Relaxed structures: P63mc GaN(11-20) on R-3m Ba3V2O8(0001)

2 cells of GaN(11-20) on 2 of Ba3V2O8(0001), with [1-100] along [1-210]; the film is strained by +4.3% and −3.9% in the plane and −0.2% along its normal. The learned potential PET-MAD placed the film on the substrate, for up to three pairs of terminations. DFT then relaxed up to 6 Å on each side of the interface, with the rest of the substrate held and the rest of the film rigid, and the same atoms of each slab alone.

The interface (18 Ba, 48 Ga, 48 N, 48 O and 12 V atoms), relaxed in r2SCAN+rVV10:
174
Lattice="5.7508 0 0 0 9.9606 0 0 0 53.76" pbc="T T F"
Ba 2.881 4.979 7.338
Ba 0.006 9.959 7.338
O 2.853 0.064 7.787
O 4.268 2.442 7.797
O 1.503 2.477 7.8
O 5.729 5.044 7.787
O 1.392 7.423 7.797
O 4.378 7.457 7.8
V 2.876 1.658 8.388
V 0.001 6.638 8.388
O 2.874 4.974 9.804
O 5.75 9.954 9.804
Ba 0.001 3.327 9.878
Ba 2.877 8.307 9.878
O 2.877 1.642 10.1
O 0.001 6.622 10.1
V 0 0 11.515
V 2.875 4.98 11.515
O 0 1.615 12.082
O 1.476 4.173 12.082
O 4.274 4.173 12.082
O 2.875 6.596 12.082
O 1.399 9.153 12.082
O 4.352 9.153 12.082
Ba 2.875 1.66 12.656
Ba 0 6.64 12.656
Ba 0 3.32 14.287
Ba 2.875 8.3 14.287
O 1.399 0.808 14.862
O 4.352 0.808 14.862
O 2.875 3.365 14.862
O 1.476 5.788 14.862
O 4.274 5.788 14.862
O 0 8.345 14.862
V 0 0 15.445
V 2.875 4.98 15.445
O 0 3.32 16.89
O 2.875 8.3 16.89
Ba 2.875 1.66 17.019
Ba 0 6.64 17.019
O 0 0 17.149
O 2.875 4.98 17.149
V 0 3.32 18.594
V 2.875 8.3 18.594
O 1.399 2.512 19.177
O 4.352 2.512 19.177
O 0 4.936 19.177
O 1.476 7.493 19.177
O 4.274 7.493 19.177
O 2.875 9.916 19.177
Ba 0 0 19.751
Ba 2.875 4.98 19.751
Ba 2.875 1.66 21.383
Ba 0 6.64 21.383
O 0 1.705 21.957
O 1.399 4.128 21.957
O 4.352 4.128 21.957
O 2.875 6.685 21.957
O 1.476 9.108 21.957
O 4.274 9.108 21.957
V -0.001 3.321 22.54
V 2.874 8.303 22.507
Ba 0.086 0.07 24.124
Ba 2.833 4.906 24.113
O 0.555 6.416 24.143
O 2.401 1.63 24.156
O 5.697 3.312 24.231
O 2.882 8.372 24.184
V 2.812 1.718 25.819
V 0.086 6.645 25.773
O 4.272 0.929 26.046
O 4.33 5.94 26.004
O 5.683 8.291 26.077
O 3.011 3.338 26.246
Ba 2.989 8.269 26.623
O 1.549 1.059 26.895
Ba 5.668 3.31 26.877
O 1.24 6.001 26.96
Ga 1.838 0.793 28.899
Ga 1.75 5.802 28.883
N 3.618 1.477 29.008
N 1.597 3.927 29.001
N 3.546 6.461 29.024
N 1.751 8.891 29.044
Ga 3.281 3.249 29.306
Ga 3.385 8.2 29.572
Ga 4.6 0.907 30.53
N 0.734 1.426 30.471
Ga 4.572 5.843 30.516
N 0.693 6.405 30.484
Ga 0.714 8.333 30.547
Ga 0.672 3.355 30.563
N 4.548 3.928 30.58
N 4.639 8.95 30.712
Ga 1.708 0.869 32.104
Ga 1.688 5.858 32.104
N 3.596 1.439 32.163
Ga 3.575 3.363 32.205
N 1.689 3.923 32.156
N 3.587 6.414 32.161
N 1.724 8.895 32.17
Ga 3.605 8.343 32.282
Ga 4.582 0.889 33.74
N 0.721 1.431 33.715
Ga 0.726 3.362 33.742
Ga 4.576 5.853 33.738
N 0.712 6.41 33.721
Ga 0.735 8.341 33.745
N 4.591 3.925 33.752
N 4.614 8.92 33.794
Ga 1.697 0.876 35.326
N 3.585 1.434 35.326
Ga 3.599 3.366 35.327
N 1.712 3.924 35.327
Ga 1.697 5.856 35.326
N 3.585 6.415 35.326
Ga 3.599 8.347 35.327
N 1.712 8.904 35.327
Ga 4.573 0.876 36.913
N 0.71 1.434 36.913
Ga 0.724 3.366 36.914
N 4.588 3.924 36.914
Ga 4.573 5.856 36.913
N 0.71 6.415 36.913
Ga 0.724 8.347 36.914
N 4.588 8.904 36.914
Ga 1.697 0.876 38.501
N 3.585 1.434 38.501
Ga 3.599 3.366 38.502
N 1.712 3.924 38.502
Ga 1.697 5.856 38.501
N 3.585 6.415 38.501
Ga 3.599 8.347 38.502
N 1.712 8.904 38.502
Ga 4.573 0.876 40.088
N 0.71 1.434 40.088
Ga 0.724 3.366 40.089
N 4.588 3.924 40.089
Ga 4.573 5.856 40.088
N 0.71 6.415 40.088
Ga 0.724 8.347 40.089
N 4.588 8.904 40.089
Ga 1.697 0.876 41.676
N 3.585 1.434 41.676
Ga 3.599 3.366 41.677
N 1.712 3.924 41.677
Ga 1.697 5.856 41.676
N 3.585 6.415 41.676
Ga 3.599 8.347 41.677
N 1.712 8.904 41.677
Ga 4.58 0.871 43.235
Ga 0.717 3.36 43.235
Ga 4.58 5.851 43.235
Ga 0.717 8.34 43.235
N 0.719 1.427 43.266
N 4.579 3.918 43.266
N 0.719 6.408 43.266
N 4.579 8.898 43.266
Ga 1.717 0.869 44.892
N 3.585 1.434 44.851
Ga 3.58 3.361 44.892
N 1.712 3.923 44.851
Ga 1.717 5.849 44.892
N 3.585 6.414 44.851
Ga 3.58 8.341 44.892
N 1.712 8.903 44.851
Ga 4.772 0.76 46.192
Ga 0.526 3.25 46.194
Ga 4.772 5.74 46.192
Ga 0.526 8.23 46.194
N 0.729 1.446 46.43
N 4.569 3.937 46.429
N 0.729 6.427 46.43
N 4.569 8.917 46.429

The strained slab of P63mc GaN(11-20) alone (48 Ga and 48 N atoms), relaxed in r2SCAN+rVV10:
96
Lattice="5.7508 0 0 0 9.9606 0 0 0 30.72" pbc="T T F"
N 3.601 1.457 6.647
N 1.701 3.947 6.647
N 3.601 6.438 6.647
N 1.701 8.928 6.647
Ga 1.887 0.775 6.862
Ga 3.415 3.265 6.863
Ga 1.887 5.755 6.862
Ga 3.415 8.245 6.863
Ga 4.591 0.881 8.178
N 0.707 1.446 8.223
Ga 0.71 3.371 8.179
N 4.595 3.937 8.223
Ga 4.591 5.861 8.178
N 0.707 6.427 8.223
Ga 0.71 8.351 8.179
N 4.595 8.917 8.223
Ga 1.705 0.876 9.83
N 3.594 1.435 9.809
Ga 3.596 3.366 9.83
N 1.707 3.925 9.81
Ga 1.705 5.856 9.83
N 3.594 6.416 9.809
Ga 3.596 8.347 9.83
N 1.707 8.905 9.81
Ga 4.575 0.88 11.39
N 0.707 1.44 11.396
Ga 0.727 3.37 11.39
N 4.594 3.931 11.397
Ga 4.575 5.861 11.39
N 0.707 6.421 11.396
Ga 0.727 8.351 11.39
N 4.594 8.911 11.397
Ga 1.699 0.881 12.976
N 3.587 1.439 12.976
Ga 3.601 3.371 12.976
N 1.714 3.929 12.976
Ga 1.699 5.861 12.976
N 3.587 6.42 12.976
Ga 3.601 8.351 12.976
N 1.714 8.909 12.976
Ga 4.574 0.881 14.563
N 0.712 1.439 14.563
Ga 0.725 3.371 14.564
N 4.59 3.929 14.564
Ga 4.574 5.861 14.563
N 0.712 6.42 14.563
Ga 0.725 8.351 14.564
N 4.59 8.909 14.564
Ga 1.699 0.881 16.15
N 3.587 1.439 16.15
Ga 3.601 3.371 16.151
N 1.714 3.929 16.151
Ga 1.699 5.861 16.15
N 3.587 6.42 16.15
Ga 3.601 8.351 16.151
N 1.714 8.909 16.151
Ga 4.574 0.881 17.738
N 0.712 1.439 17.738
Ga 0.725 3.371 17.739
N 4.59 3.929 17.739
Ga 4.574 5.861 17.738
N 0.712 6.42 17.738
Ga 0.725 8.351 17.739
N 4.59 8.909 17.739
Ga 1.699 0.881 19.325
N 3.587 1.439 19.325
Ga 3.601 3.371 19.326
N 1.714 3.929 19.326
Ga 1.699 5.861 19.325
N 3.587 6.42 19.325
Ga 3.601 8.351 19.326
N 1.714 8.909 19.326
Ga 4.582 0.875 20.885
N 0.721 1.432 20.916
Ga 0.719 3.365 20.885
N 4.58 3.923 20.915
Ga 4.582 5.856 20.885
N 0.721 6.413 20.916
Ga 0.719 8.345 20.885
N 4.58 8.903 20.915
Ga 1.719 0.874 22.542
N 3.587 1.439 22.501
Ga 3.582 3.365 22.541
N 1.714 3.928 22.5
Ga 1.719 5.854 22.542
N 3.587 6.419 22.501
Ga 3.582 8.346 22.541
N 1.714 8.909 22.5
Ga 4.774 0.765 23.842
Ga 0.528 3.255 23.844
Ga 4.774 5.746 23.842
Ga 0.528 8.235 23.844
N 0.731 1.451 24.08
N 4.571 3.942 24.079
N 0.731 6.431 24.08
N 4.571 8.922 24.079
